Relaxed surfaces of HfTi12 (P63/m)

Miller indices refer to the conventional cell with roughly a = 10.7 Å, c = 4.7 Å. A slab's termination, or an adsorbate's site, needn't be the most stable one. Unless it was free, the lattice is the bulk crystal's, which may come from another functional.

A (0001) slab (4 Hf and 48 Ti atoms), relaxed in r2SCAN:
52
Lattice="10.6732 0 0 -5.3366 9.2433 0 0 0 21.9951" pbc="T T F"
Hf 5.337 3.081 7.266
Ti 3.287 0.904 7.643
Ti 0.361 1.642 7.591
Ti 8.247 2.395 7.643
Ti -0.444 4.41 7.558
Ti 4.476 5.944 7.643
Ti 1.739 6.654 7.558
Ti -1.295 7.422 7.558
Ti -4.096 8.11 7.591
Ti 3.734 8.735 7.591
Ti 6.107 0.19 7.743
Ti 2.448 3.86 7.743
Ti 7.455 5.193 7.743
Ti 6.563 1.989 9.712
Ti 3.778 2.565 9.712
Ti 5.669 4.689 9.712
Hf 0 6.162 9.747
Ti 1.61 0.528 9.768
Ti 9.411 1.131 9.768
Ti 0.766 3.253 9.774
Ti -2.902 6.953 9.774
Ti 4.988 7.585 9.768
Ti 2.136 8.28 9.774
Ti -2.001 3.979 9.854
Ti 2.891 5.521 9.854
Ti -0.89 8.986 9.854
Ti 6.227 0.257 12.141
Ti 2.446 3.722 12.141
Ti 7.337 5.264 12.141
Ti 3.2 0.963 12.221
Ti 0.348 1.658 12.227
Ti 8.239 2.29 12.221
Hf 5.337 3.081 12.248
Ti 4.571 5.99 12.221
Ti -4.075 8.113 12.227
Ti 3.727 8.716 12.227
Ti -0.332 4.554 12.283
Ti 1.559 6.678 12.283
Ti -1.227 7.254 12.283
Ti -2.118 4.05 14.252
Ti 2.888 5.384 14.252
Ti -0.77 9.053 14.252
Ti 1.602 0.508 14.404
Ti 9.432 1.134 14.404
Ti 6.632 1.821 14.437
Ti 3.597 2.589 14.437
Ti 0.861 3.299 14.352
Ti 5.78 4.833 14.437
Ti -2.91 6.848 14.352
Ti 4.975 7.602 14.404
Ti 2.049 8.339 14.352
Hf 0 6.162 14.729

A (0001) slab with Cl added as an adsorbate (1 Cl, 4 Hf and 48 Ti atoms), relaxed in r2SCAN with the first 26 atoms held:
53
Lattice="10.6732 0 0 -5.3366 9.2433 0 0 0 21.9951" pbc="T T F"
Hf 5.337 3.081 6.016
Ti 0.361 1.642 6.341
Ti -0.444 4.41 6.308
Ti 1.739 6.654 6.308
Ti -1.295 7.422 6.308
Ti -4.096 8.11 6.341
Ti 3.734 8.735 6.341
Ti 3.287 0.904 6.393
Ti 8.247 2.395 6.393
Ti 4.476 5.944 6.393
Ti 6.107 0.19 6.493
Ti 2.448 3.86 6.493
Ti 7.455 5.193 6.493
Ti 1.61 0.528 8.518
Ti 9.411 1.131 8.518
Ti 6.563 1.989 8.462
Ti 3.778 2.565 8.462
Ti 0.766 3.253 8.524
Ti 5.669 4.689 8.462
Hf 0 6.162 8.497
Ti -2.902 6.953 8.524
Ti 4.988 7.585 8.518
Ti 2.136 8.28 8.524
Ti -2.001 3.979 8.604
Ti 2.891 5.521 8.604
Ti -0.89 8.986 8.604
Ti 2.447 3.704 10.885
Ti 7.336 5.292 10.877
Ti 6.194 0.265 10.96
Ti 3.245 0.94 11.035
Ti 0.34 1.682 10.961
Ti 8.223 2.264 10.953
Hf 5.353 3.096 11.01
Ti -0.319 4.544 11.013
Ti 4.537 6.005 10.964
Ti 1.54 6.672 11.035
Ti -1.227 7.242 11.002
Ti -4.083 8.086 10.971
Ti 3.746 8.73 10.97
Ti -2.128 4.036 12.966
Ti 2.882 5.381 13.006
Ti 1.555 0.498 13.128
Ti 0.871 3.297 13.101
Ti -2.875 6.878 13.106
Ti 2.094 8.301 13.093
Ti -0.774 8.927 13.097
Ti 9.434 1.15 13.151
Ti 6.683 1.875 13.236
Ti 3.597 2.654 13.213
Ti 5.793 4.88 13.161
Ti 4.973 7.613 13.167
Hf -0.029 6.136 13.478
Cl 4.899 1.406 14.924

A (0001) slab with Cl added as an adsorbate (1 Cl, 4 Hf and 48 Ti atoms), relaxed in r2SCAN with the first 26 atoms held:
53
Lattice="10.6732 0 0 -5.3366 9.2433 0 0 0 21.9951" pbc="T T F"
Hf 5.337 3.081 6.016
Ti 0.361 1.642 6.341
Ti -0.444 4.41 6.308
Ti 1.739 6.654 6.308
Ti -1.295 7.422 6.308
Ti -4.096 8.11 6.341
Ti 3.734 8.735 6.341
Ti 3.287 0.904 6.393
Ti 8.247 2.395 6.393
Ti 4.476 5.944 6.393
Ti 6.107 0.19 6.493
Ti 2.448 3.86 6.493
Ti 7.455 5.193 6.493
Ti 1.61 0.528 8.518
Ti 9.411 1.131 8.518
Ti 6.563 1.989 8.462
Ti 3.778 2.565 8.462
Ti 0.766 3.253 8.524
Ti 5.669 4.689 8.462
Hf 0 6.162 8.497
Ti -2.902 6.953 8.524
Ti 4.988 7.585 8.518
Ti 2.136 8.28 8.524
Ti -2.001 3.979 8.604
Ti 2.891 5.521 8.604
Ti -0.89 8.986 8.604
Ti 6.213 0.243 10.884
Ti 8.21 2.263 10.908
Ti 2.447 3.729 10.891
Ti -4.088 8.132 10.929
Ti 3.181 0.987 10.971
Ti 0.322 1.661 10.969
Hf 5.338 3.075 10.996
Ti 7.368 5.27 10.99
Ti 4.581 6.005 10.979
Ti 1.573 6.658 11.029
Ti 3.723 8.713 10.959
Ti -0.366 4.537 11.066
Ti -1.24 7.274 11.068
Ti 2.91 5.373 13.017
Ti -0.78 9.096 13.008
Ti 1.598 0.521 13.143
Ti 9.399 1.152 13.137
Ti 0.89 3.275 13.093
Ti -2.137 3.89 13.051
Ti -2.992 6.976 13.136
Ti 4.985 7.64 13.135
Ti 2.05 8.342 13.089
Ti 6.646 1.812 13.183
Ti 3.616 2.615 13.21
Ti 5.726 4.816 13.208
Hf 0.042 6.168 13.434
Cl -2.058 5.537 14.939

A (0001) slab with Cl added as an adsorbate (1 Cl, 4 Hf and 48 Ti atoms), relaxed in r2SCAN with the first 26 atoms held:
53
Lattice="10.6732 0 0 -5.3366 9.2433 0 0 0 21.9951" pbc="T T F"
Hf 5.337 3.081 6.016
Ti 0.361 1.642 6.341
Ti -0.444 4.41 6.308
Ti 1.739 6.654 6.308
Ti -1.295 7.422 6.308
Ti -4.096 8.11 6.341
Ti 3.734 8.735 6.341
Ti 3.287 0.904 6.393
Ti 8.247 2.395 6.393
Ti 4.476 5.944 6.393
Ti 6.107 0.19 6.493
Ti 2.448 3.86 6.493
Ti 7.455 5.193 6.493
Ti 1.61 0.528 8.518
Ti 9.411 1.131 8.518
Ti 6.563 1.989 8.462
Ti 3.778 2.565 8.462
Ti 0.766 3.253 8.524
Ti 5.669 4.689 8.462
Hf 0 6.162 8.497
Ti -2.902 6.953 8.524
Ti 4.988 7.585 8.518
Ti 2.136 8.28 8.524
Ti -2.001 3.979 8.604
Ti 2.891 5.521 8.604
Ti -0.89 8.986 8.604
Ti 6.256 0.268 10.891
Ti 2.441 3.691 10.891
Ti 7.313 5.284 10.891
Ti 3.197 0.995 10.963
Ti 0.321 1.669 10.975
Ti 8.213 2.271 10.963
Hf 5.337 3.081 11.015
Ti -0.294 4.551 11.008
Ti 4.6 5.977 10.963
Ti 1.543 6.713 11.008
Ti -1.249 7.223 11.008
Ti -4.052 8.13 10.975
Ti 3.73 8.687 10.975
Ti -2.112 4.044 12.94
Ti 2.89 5.392 12.94
Ti -0.778 9.05 12.94
Ti 1.605 0.543 13.145
Ti 9.401 1.118 13.145
Ti 0.876 3.29 13.111
Ti -2.926 6.84 13.111
Ti 5.004 7.582 13.145
Ti 2.05 8.357 13.111
Ti 6.581 1.855 13.313
Ti 3.652 2.617 13.313
Ti 5.776 4.772 13.313
Hf 0 6.162 13.456
Cl 5.337 3.081 15.11

A (0001) slab with OH added as an adsorbate (1 H, 4 Hf, 1 O and 48 Ti atoms), relaxed in r2SCAN with the first 26 atoms held:
54
Lattice="10.6732 0 0 -5.3366 9.2433 0 0 0 21.9951" pbc="T T F"
Hf 5.337 3.081 6.016
Ti 0.361 1.642 6.341
Ti -0.444 4.41 6.308
Ti 1.739 6.654 6.308
Ti -1.295 7.422 6.308
Ti -4.096 8.11 6.341
Ti 3.734 8.735 6.341
Ti 3.287 0.904 6.393
Ti 8.247 2.395 6.393
Ti 4.476 5.944 6.393
Ti 6.107 0.19 6.493
Ti 2.448 3.86 6.493
Ti 7.455 5.193 6.493
Ti 1.61 0.528 8.518
Ti 9.411 1.131 8.518
Ti 6.563 1.989 8.462
Ti 3.778 2.565 8.462
Ti 0.766 3.253 8.524
Ti 5.669 4.689 8.462
Hf 0 6.162 8.497
Ti -2.902 6.953 8.524
Ti 4.988 7.585 8.518
Ti 2.136 8.28 8.524
Ti -2.001 3.979 8.604
Ti 2.891 5.521 8.604
Ti -0.89 8.986 8.604
Ti 2.447 3.701 10.907
Ti 7.353 5.296 10.883
Ti 6.198 0.266 10.957
Ti 3.233 0.948 11.021
Ti 0.324 1.691 10.962
Ti 8.214 2.268 10.967
Hf 5.349 3.094 10.991
Ti -0.318 4.537 11.029
Ti 4.535 6.009 10.965
Ti 1.563 6.657 11.029
Ti -1.223 7.252 11.009
Ti -4.074 8.077 10.964
Ti 3.763 8.74 10.965
Ti -2.133 4.036 12.988
Ti 2.906 5.365 13.025
Ti 1.542 0.496 13.103
Ti 0.891 3.277 13.12
Ti 5.797 4.873 13.137
Ti -2.877 6.889 13.119
Ti 2.102 8.299 13.07
Ti -0.781 8.986 13.101
Ti 9.407 1.147 13.163
Ti 6.612 1.861 13.245
Ti 3.653 2.594 13.226
Ti 4.973 7.612 13.167
Hf -0.01 6.157 13.451
O 4.916 1.389 14.371
H 4.9 1.285 15.33

A (0001) slab with OH added as an adsorbate (1 H, 4 Hf, 1 O and 48 Ti atoms), relaxed in r2SCAN with the first 26 atoms held:
54
Lattice="10.6732 0 0 -5.3366 9.2433 0 0 0 21.9951" pbc="T T F"
Hf 5.337 3.081 6.016
Ti 0.361 1.642 6.341
Ti -0.444 4.41 6.308
Ti 1.739 6.654 6.308
Ti -1.295 7.422 6.308
Ti -4.096 8.11 6.341
Ti 3.734 8.735 6.341
Ti 3.287 0.904 6.393
Ti 8.247 2.395 6.393
Ti 4.476 5.944 6.393
Ti 6.107 0.19 6.493
Ti 2.448 3.86 6.493
Ti 7.455 5.193 6.493
Ti 1.61 0.528 8.518
Ti 9.411 1.131 8.518
Ti 6.563 1.989 8.462
Ti 3.778 2.565 8.462
Ti 0.766 3.253 8.524
Ti 5.669 4.689 8.462
Hf 0 6.162 8.497
Ti -2.902 6.953 8.524
Ti 4.988 7.585 8.518
Ti 2.136 8.28 8.524
Ti -2.001 3.979 8.604
Ti 2.891 5.521 8.604
Ti -0.89 8.986 8.604
Ti 6.238 0.245 10.892
Ti 8.22 2.303 10.948
Ti 2.452 3.733 10.893
Ti 3.171 0.986 10.963
Ti 0.338 1.634 10.969
Hf 5.313 3.05 10.97
Ti 7.371 5.255 10.963
Ti 4.561 6.011 10.955
Ti 1.589 6.678 11.029
Ti -4.066 8.085 10.956
Ti 3.735 8.727 10.974
Ti -0.364 4.526 11.075
Ti -1.255 7.261 11.066
Ti 2.907 5.363 13.016
Ti -0.777 9.093 12.988
Ti 1.606 0.464 13.141
Ti 9.403 1.187 13.146
Ti 0.897 3.249 13.086
Ti -2.135 3.989 13.102
Ti 5.687 4.798 13.133
Ti 4.974 7.61 13.145
Ti 2.061 8.371 13.107
Ti 6.621 1.855 13.189
Ti 3.613 2.585 13.217
Ti -2.959 6.871 13.179
Hf 0.034 6.168 13.427
O -1.828 5.618 14.444
H -2.007 5.529 15.388

A (13-41) slab (8 Hf and 96 Ti atoms), relaxed in r2SCAN:
104
Lattice="11.6475 0 0 0.7112 17.5823 0 0 0 22.249" pbc="T T F"
Hf 7.184 1.029 7.508
Ti 11.007 5.12 7.647
Ti 8.302 6.516 7.635
Ti 1.581 15.991 7.637
Ti 4.581 2.458 7.677
Ti 1.915 3.837 7.685
Ti 5.696 7.861 7.712
Ti 3.094 9.222 7.679
Ti 12.061 10.494 7.666
Ti 9.395 11.889 7.679
Ti 6.796 13.251 7.684
Ti 4.132 14.603 7.683
Ti 10.6 17.266 7.702
Hf 11.859 13.366 7.924
Ti 0.583 1.225 8.013
Ti 9.62 2.5 8.042
Ti 6.986 3.882 8.031
Ti 4.378 5.251 8.047
Ti 1.753 6.636 8.015
Ti 4.017 17.405 8.023
Ti 10.702 7.891 8.137
Ti 8.086 9.299 8.065
Ti 5.472 10.659 8.101
Ti 2.856 11.97 8.08
Ti 9.166 14.716 8.08
Ti 6.552 15.987 8.116
Ti 2.75 2.135 9.69
Ti 5.299 0.729 9.81
Ti 0.153 3.357 9.811
Hf 9.129 4.786 9.837
Ti 6.425 6.153 9.791
Ti 3.838 7.503 9.791
Ti 1.252 8.841 9.767
Ti 10.21 10.204 9.766
Ti 7.599 11.528 9.803
Ti 4.968 12.909 9.789
Ti 2.329 14.2 9.82
Ti 11.305 15.583 9.812
Ti 8.706 16.928 9.8
Ti 7.745 2.152 10.148
Ti 2.572 4.95 10.139
Ti 11.654 6.221 10.12
Ti 10.373 0.86 10.182
Ti 5.179 3.588 10.156
Ti 8.814 7.661 10.15
Ti 6.248 8.974 10.218
Ti 3.639 10.34 10.196
Ti 0.99 11.653 10.176
Ti 10.018 13.014 10.183
Ti 7.399 14.338 10.211
Ti 4.758 15.694 10.188
Hf 2.128 17.126 10.22
Hf 10.942 8.32 12.029
Ti 5.671 11.108 12.039
Ti 6.822 16.472 12.031
Ti 3.544 0.202 12.099
Ti 0.704 1.643 12.129
Ti 9.787 2.913 12.11
Ti 7.18 4.275 12.093
Ti 4.614 5.712 12.101
Ti 1.986 7.004 12.067
Ti 8.312 9.752 12.062
Ti 3.051 12.432 12.066
Ti 12.08 13.793 12.073
Ti 9.431 15.106 12.053
Hf 3.229 3.078 12.412
Ti 0.558 4.506 12.438
Ti 7.06 7.135 12.439
Ti 4.364 8.518 12.449
Ti 1.764 9.863 12.437
Ti 10.741 11.246 12.429
Ti 5.471 13.918 12.446
Ti 8.52 0.36 12.458
Ti 5.934 1.711 12.458
Ti 8.102 12.537 12.46
Ti 2.86 15.242 12.483
Ti 11.818 16.605 12.482
Ti 9.609 5.729 12.559
Ti 6.518 9.459 14.133
Ti 7.598 14.787 14.148
Ti 2.368 17.555 14.112
Ti 10.606 1.227 14.234
Ti 7.981 2.612 14.202
Ti 5.372 3.981 14.218
Ti 2.739 5.364 14.207
Ti 11.776 6.639 14.236
Ti 9.053 8.041 14.226
Ti 3.904 10.73 14.169
Ti 10.214 13.476 14.169
Ti 4.984 16.147 14.184
Hf 1.211 12.08 14.325
Ti 6.662 0.002 14.537
Ti 2.47 8.18 14.548
Ti 4.057 1.348 14.614
Ti 1.352 2.743 14.602
Ti 10.444 4.027 14.564
Ti 7.778 5.406 14.572
Ti 11.489 9.455 14.612
Ti 8.938 10.843 14.566
Ti 6.274 12.195 14.566
Ti 3.675 13.557 14.57
Ti 1.009 14.952 14.583
Ti 9.976 16.224 14.57
Hf 5.175 6.834 14.741

A (13-41) slab with Cl added as an adsorbate (1 Cl, 8 Hf and 96 Ti atoms), relaxed in r2SCAN with the first 52 atoms held:
105
Lattice="11.6475 0 0 0.7112 17.5823 0 0 0 22.249" pbc="T T F"
Hf 7.184 1.029 6.258
Ti 4.581 2.458 6.427
Ti 1.915 3.837 6.435
Ti 11.007 5.12 6.397
Ti 8.302 6.516 6.385
Ti 3.094 9.222 6.429
Ti 12.061 10.494 6.416
Ti 9.395 11.889 6.429
Ti 6.796 13.251 6.434
Ti 4.132 14.603 6.433
Ti 1.581 15.991 6.387
Ti 5.696 7.861 6.462
Ti 10.6 17.266 6.452
Hf 11.859 13.366 6.674
Ti 0.583 1.225 6.763
Ti 9.62 2.5 6.792
Ti 6.986 3.882 6.781
Ti 4.378 5.251 6.797
Ti 1.753 6.636 6.765
Ti 8.086 9.299 6.815
Ti 2.856 11.97 6.83
Ti 9.166 14.716 6.83
Ti 4.017 17.405 6.773
Ti 10.702 7.891 6.887
Ti 5.472 10.659 6.851
Ti 6.552 15.987 6.866
Ti 2.75 2.135 8.44
Ti 6.425 6.153 8.541
Ti 3.838 7.503 8.541
Ti 1.252 8.841 8.517
Ti 10.21 10.204 8.516
Ti 4.968 12.909 8.539
Ti 5.299 0.729 8.56
Ti 0.153 3.357 8.561
Hf 9.129 4.786 8.587
Ti 7.599 11.528 8.553
Ti 2.329 14.2 8.57
Ti 11.305 15.583 8.562
Ti 8.706 16.928 8.55
Ti 10.373 0.86 8.932
Ti 7.745 2.152 8.898
Ti 5.179 3.588 8.906
Ti 2.572 4.95 8.889
Ti 11.654 6.221 8.87
Ti 8.814 7.661 8.9
Ti 3.639 10.34 8.946
Ti 0.99 11.653 8.926
Ti 10.018 13.014 8.933
Ti 4.758 15.694 8.938
Ti 6.248 8.974 8.968
Ti 7.399 14.338 8.961
Hf 2.128 17.126 8.97
Ti 1.986 7.006 10.822
Hf 10.954 8.315 10.79
Ti 8.312 9.744 10.812
Ti 5.672 11.111 10.789
Ti 3.055 12.436 10.815
Ti 12.073 13.792 10.822
Ti 9.428 15.108 10.803
Ti 6.821 16.47 10.782
Ti 3.536 0.204 10.852
Ti 0.706 1.65 10.889
Ti 9.79 2.914 10.87
Ti 7.177 4.268 10.85
Ti 4.603 5.71 10.861
Ti 0.549 4.499 11.118
Ti 8.509 0.376 11.212
Ti 5.912 1.712 11.212
Hf 3.221 3.095 11.183
Ti 7.06 7.122 11.194
Ti 4.374 8.521 11.192
Ti 1.779 9.866 11.178
Ti 10.741 11.237 11.182
Ti 8.108 12.532 11.21
Ti 5.474 13.916 11.198
Ti 2.858 15.238 11.233
Ti 11.816 16.616 11.233
Ti 9.615 5.737 11.317
Ti 6.518 9.465 12.885
Ti 3.908 10.729 12.913
Ti 10.207 13.471 12.919
Ti 7.594 14.786 12.901
Ti 4.979 16.154 12.934
Ti 2.365 17.541 12.86
Ti 10.601 1.232 12.995
Ti 7.977 2.602 12.957
Ti 5.368 3.988 12.979
Ti 9.073 8.026 12.986
Ti 2.764 5.365 13.062
Ti 11.745 6.656 13.079
Hf 1.215 12.08 13.073
Ti 6.648 0.005 13.287
Ti 10.484 4.03 13.338
Ti 7.804 5.388 13.323
Ti 2.483 8.194 13.26
Ti 8.943 10.836 13.313
Ti 6.279 12.192 13.32
Ti 3.673 13.562 13.322
Ti 0.997 14.951 13.331
Ti 9.963 16.228 13.317
Ti 4.026 1.36 13.363
Ti 1.314 2.79 13.367
Ti 11.511 9.444 13.381
Hf 5.181 6.843 13.494
Cl 0.794 4.839 14.847

A (13-41) slab with Cl added as an adsorbate (1 Cl, 8 Hf and 96 Ti atoms), relaxed in r2SCAN with the first 52 atoms held:
105
Lattice="11.6475 0 0 0.7112 17.5823 0 0 0 22.249" pbc="T T F"
Hf 7.184 1.029 6.258
Ti 4.581 2.458 6.427
Ti 1.915 3.837 6.435
Ti 11.007 5.12 6.397
Ti 8.302 6.516 6.385
Ti 3.094 9.222 6.429
Ti 12.061 10.494 6.416
Ti 9.395 11.889 6.429
Ti 6.796 13.251 6.434
Ti 4.132 14.603 6.433
Ti 1.581 15.991 6.387
Ti 5.696 7.861 6.462
Ti 10.6 17.266 6.452
Hf 11.859 13.366 6.674
Ti 0.583 1.225 6.763
Ti 9.62 2.5 6.792
Ti 6.986 3.882 6.781
Ti 4.378 5.251 6.797
Ti 1.753 6.636 6.765
Ti 8.086 9.299 6.815
Ti 2.856 11.97 6.83
Ti 9.166 14.716 6.83
Ti 4.017 17.405 6.773
Ti 10.702 7.891 6.887
Ti 5.472 10.659 6.851
Ti 6.552 15.987 6.866
Ti 2.75 2.135 8.44
Ti 6.425 6.153 8.541
Ti 3.838 7.503 8.541
Ti 1.252 8.841 8.517
Ti 10.21 10.204 8.516
Ti 4.968 12.909 8.539
Ti 5.299 0.729 8.56
Ti 0.153 3.357 8.561
Hf 9.129 4.786 8.587
Ti 7.599 11.528 8.553
Ti 2.329 14.2 8.57
Ti 11.305 15.583 8.562
Ti 8.706 16.928 8.55
Ti 10.373 0.86 8.932
Ti 7.745 2.152 8.898
Ti 5.179 3.588 8.906
Ti 2.572 4.95 8.889
Ti 11.654 6.221 8.87
Ti 8.814 7.661 8.9
Ti 3.639 10.34 8.946
Ti 0.99 11.653 8.926
Ti 10.018 13.014 8.933
Ti 4.758 15.694 8.938
Ti 6.248 8.974 8.968
Ti 7.399 14.338 8.961
Hf 2.128 17.126 8.97
Ti 7.181 4.273 10.84
Ti 4.617 5.709 10.845
Ti 1.992 6.99 10.839
Hf 10.922 8.291 10.813
Ti 8.302 9.769 10.813
Ti 5.674 11.122 10.778
Ti 3.041 12.426 10.814
Ti 12.068 13.81 10.815
Ti 9.437 15.111 10.8
Ti 6.83 16.463 10.782
Ti 3.545 0.188 10.852
Ti 0.707 1.641 10.888
Ti 9.783 2.895 10.857
Ti 8.517 0.353 11.214
Ti 5.939 1.703 11.206
Hf 3.242 3.06 11.151
Ti 0.564 4.506 11.165
Ti 7.087 7.139 11.186
Ti 4.369 8.521 11.181
Ti 1.736 9.849 11.244
Ti 10.742 11.248 11.165
Ti 8.088 12.565 11.199
Ti 5.448 13.93 11.193
Ti 2.845 15.237 11.239
Ti 11.817 16.626 11.233
Ti 9.628 5.688 11.341
Ti 7.96 2.613 12.944
Ti 2.77 5.343 12.937
Ti 6.483 9.452 12.852
Ti 3.912 10.741 12.901
Ti 10.215 13.462 12.918
Ti 7.596 14.786 12.902
Ti 4.993 16.139 12.936
Ti 2.369 17.559 12.868
Ti 10.629 1.206 13
Ti 5.386 3.961 12.954
Ti 11.824 6.54 12.995
Ti 8.949 8.111 12.973
Hf 1.194 12.115 13.059
Ti 6.657 0.002 13.291
Ti 10.488 4.003 13.28
Ti 7.793 5.388 13.334
Ti 2.556 8.165 13.348
Ti 8.883 10.87 13.336
Ti 6.252 12.213 13.309
Ti 3.67 13.573 13.319
Ti 0.985 14.975 13.336
Ti 9.972 16.219 13.318
Ti 4.06 1.349 13.36
Ti 1.358 2.751 13.364
Ti 11.403 9.56 13.354
Hf 5.218 6.819 13.482
Cl 0.703 8.074 15.014

A (13-41) slab with Cl added as an adsorbate (1 Cl, 8 Hf and 96 Ti atoms), relaxed in r2SCAN with the first 52 atoms held:
105
Lattice="11.6475 0 0 0.7112 17.5823 0 0 0 22.249" pbc="T T F"
Hf 7.184 1.029 6.258
Ti 4.581 2.458 6.427
Ti 1.915 3.837 6.435
Ti 11.007 5.12 6.397
Ti 8.302 6.516 6.385
Ti 3.094 9.222 6.429
Ti 12.061 10.494 6.416
Ti 9.395 11.889 6.429
Ti 6.796 13.251 6.434
Ti 4.132 14.603 6.433
Ti 1.581 15.991 6.387
Ti 5.696 7.861 6.462
Ti 10.6 17.266 6.452
Hf 11.859 13.366 6.674
Ti 0.583 1.225 6.763
Ti 9.62 2.5 6.792
Ti 6.986 3.882 6.781
Ti 4.378 5.251 6.797
Ti 1.753 6.636 6.765
Ti 8.086 9.299 6.815
Ti 2.856 11.97 6.83
Ti 9.166 14.716 6.83
Ti 4.017 17.405 6.773
Ti 10.702 7.891 6.887
Ti 5.472 10.659 6.851
Ti 6.552 15.987 6.866
Ti 2.75 2.135 8.44
Ti 6.425 6.153 8.541
Ti 3.838 7.503 8.541
Ti 1.252 8.841 8.517
Ti 10.21 10.204 8.516
Ti 4.968 12.909 8.539
Ti 5.299 0.729 8.56
Ti 0.153 3.357 8.561
Hf 9.129 4.786 8.587
Ti 7.599 11.528 8.553
Ti 2.329 14.2 8.57
Ti 11.305 15.583 8.562
Ti 8.706 16.928 8.55
Ti 10.373 0.86 8.932
Ti 7.745 2.152 8.898
Ti 5.179 3.588 8.906
Ti 2.572 4.95 8.889
Ti 11.654 6.221 8.87
Ti 8.814 7.661 8.9
Ti 3.639 10.34 8.946
Ti 0.99 11.653 8.926
Ti 10.018 13.014 8.933
Ti 4.758 15.694 8.938
Ti 6.248 8.974 8.968
Ti 7.399 14.338 8.961
Hf 2.128 17.126 8.97
Ti 3.547 0.2 10.846
Ti 7.181 4.275 10.844
Ti 1.984 7.018 10.827
Hf 10.95 8.329 10.789
Ti 8.302 9.746 10.817
Ti 5.657 11.11 10.802
Ti 3.069 12.44 10.816
Ti 12.085 13.782 10.829
Ti 9.428 15.101 10.805
Ti 6.827 16.479 10.783
Ti 0.697 1.641 10.878
Ti 9.786 2.914 10.856
Ti 4.605 5.706 10.855
Ti 1.765 9.87 11.12
Ti 8.527 0.359 11.209
Ti 5.936 1.712 11.212
Hf 3.227 3.068 11.163
Ti 0.565 4.512 11.186
Ti 7.042 7.132 11.193
Ti 4.368 8.524 11.215
Ti 10.742 11.24 11.201
Ti 8.107 12.524 11.219
Ti 5.49 13.932 11.188
Ti 2.866 15.24 11.231
Ti 11.819 16.596 11.237
Ti 9.602 5.741 11.307
Ti 6.513 9.464 12.892
Ti 10.23 13.467 12.924
Ti 7.594 14.796 12.906
Ti 4.989 16.15 12.929
Ti 2.37 17.562 12.858
Ti 10.602 1.223 12.986
Ti 7.978 2.613 12.954
Ti 5.373 3.985 12.969
Ti 2.73 5.359 12.952
Ti 11.77 6.632 12.992
Ti 9.052 8.038 12.972
Ti 3.932 10.72 13.025
Hf 1.209 12.092 13.136
Ti 6.669 0.004 13.295
Ti 10.437 4.025 13.31
Ti 7.774 5.409 13.324
Ti 2.43 8.214 13.324
Ti 8.957 10.827 13.317
Ti 6.272 12.198 13.325
Ti 3.698 13.564 13.288
Ti 1.024 14.946 13.346
Ti 9.978 16.22 13.316
Ti 4.057 1.35 13.364
Ti 1.341 2.746 13.352
Ti 11.553 9.447 13.379
Hf 5.153 6.849 13.483
Cl 1.914 10.14 14.919

A (13-41) slab with OH added as an adsorbate (1 H, 8 Hf, 1 O and 96 Ti atoms), relaxed in r2SCAN with the first 52 atoms held:
106
Lattice="11.6475 0 0 0.7112 17.5823 0 0 0 22.249" pbc="T T F"
Hf 7.184 1.029 6.258
Ti 4.581 2.458 6.427
Ti 1.915 3.837 6.435
Ti 11.007 5.12 6.397
Ti 8.302 6.516 6.385
Ti 3.094 9.222 6.429
Ti 12.061 10.494 6.416
Ti 9.395 11.889 6.429
Ti 6.796 13.251 6.434
Ti 4.132 14.603 6.433
Ti 1.581 15.991 6.387
Ti 5.696 7.861 6.462
Ti 10.6 17.266 6.452
Hf 11.859 13.366 6.674
Ti 0.583 1.225 6.763
Ti 9.62 2.5 6.792
Ti 6.986 3.882 6.781
Ti 4.378 5.251 6.797
Ti 1.753 6.636 6.765
Ti 8.086 9.299 6.815
Ti 2.856 11.97 6.83
Ti 9.166 14.716 6.83
Ti 4.017 17.405 6.773
Ti 10.702 7.891 6.887
Ti 5.472 10.659 6.851
Ti 6.552 15.987 6.866
Ti 2.75 2.135 8.44
Ti 6.425 6.153 8.541
Ti 3.838 7.503 8.541
Ti 1.252 8.841 8.517
Ti 10.21 10.204 8.516
Ti 4.968 12.909 8.539
Ti 5.299 0.729 8.56
Ti 0.153 3.357 8.561
Hf 9.129 4.786 8.587
Ti 7.599 11.528 8.553
Ti 2.329 14.2 8.57
Ti 11.305 15.583 8.562
Ti 8.706 16.928 8.55
Ti 10.373 0.86 8.932
Ti 7.745 2.152 8.898
Ti 5.179 3.588 8.906
Ti 2.572 4.95 8.889
Ti 11.654 6.221 8.87
Ti 8.814 7.661 8.9
Ti 3.639 10.34 8.946
Ti 0.99 11.653 8.926
Ti 10.018 13.014 8.933
Ti 4.758 15.694 8.938
Ti 6.248 8.974 8.968
Ti 7.399 14.338 8.961
Hf 2.128 17.126 8.97
Ti 7.18 4.27 10.84
Ti 4.622 5.709 10.846
Hf 10.923 8.285 10.815
Ti 8.294 9.769 10.81
Ti 5.672 11.125 10.778
Ti 3.045 12.432 10.815
Ti 12.066 13.804 10.817
Ti 9.436 15.11 10.802
Ti 6.83 16.464 10.783
Ti 3.542 0.19 10.852
Ti 0.707 1.638 10.891
Ti 9.784 2.895 10.866
Ti 1.993 6.992 10.857
Hf 3.24 3.061 11.148
Ti 8.519 0.354 11.215
Ti 5.939 1.701 11.207
Ti 0.558 4.509 11.165
Ti 7.089 7.132 11.182
Ti 4.373 8.524 11.178
Ti 1.746 9.857 11.229
Ti 10.741 11.241 11.17
Ti 8.096 12.562 11.201
Ti 5.454 13.93 11.194
Ti 2.846 15.239 11.24
Ti 11.819 16.623 11.234
Ti 9.621 5.681 11.345
Ti 7.963 2.614 12.945
Ti 2.784 5.335 12.928
Ti 6.479 9.447 12.853
Ti 3.911 10.747 12.908
Ti 10.209 13.457 12.922
Ti 7.596 14.787 12.904
Ti 4.991 16.145 12.937
Ti 2.37 17.558 12.871
Ti 10.625 1.207 13.004
Ti 5.381 3.966 12.951
Ti 11.834 6.544 13.011
Ti 8.942 8.103 12.955
Hf 1.197 12.105 13.064
Ti 6.66 0.004 13.291
Ti 10.488 4.011 13.291
Ti 7.789 5.397 13.329
Ti 2.547 8.184 13.343
Ti 8.895 10.851 13.339
Ti 6.263 12.208 13.307
Ti 3.675 13.571 13.32
Ti 0.987 14.969 13.332
Ti 9.973 16.217 13.321
Ti 4.053 1.357 13.362
Ti 1.358 2.765 13.359
Ti 11.45 9.519 13.353
Hf 5.211 6.824 13.492
O 0.77 8.087 14.415
H 0.714 7.911 15.363
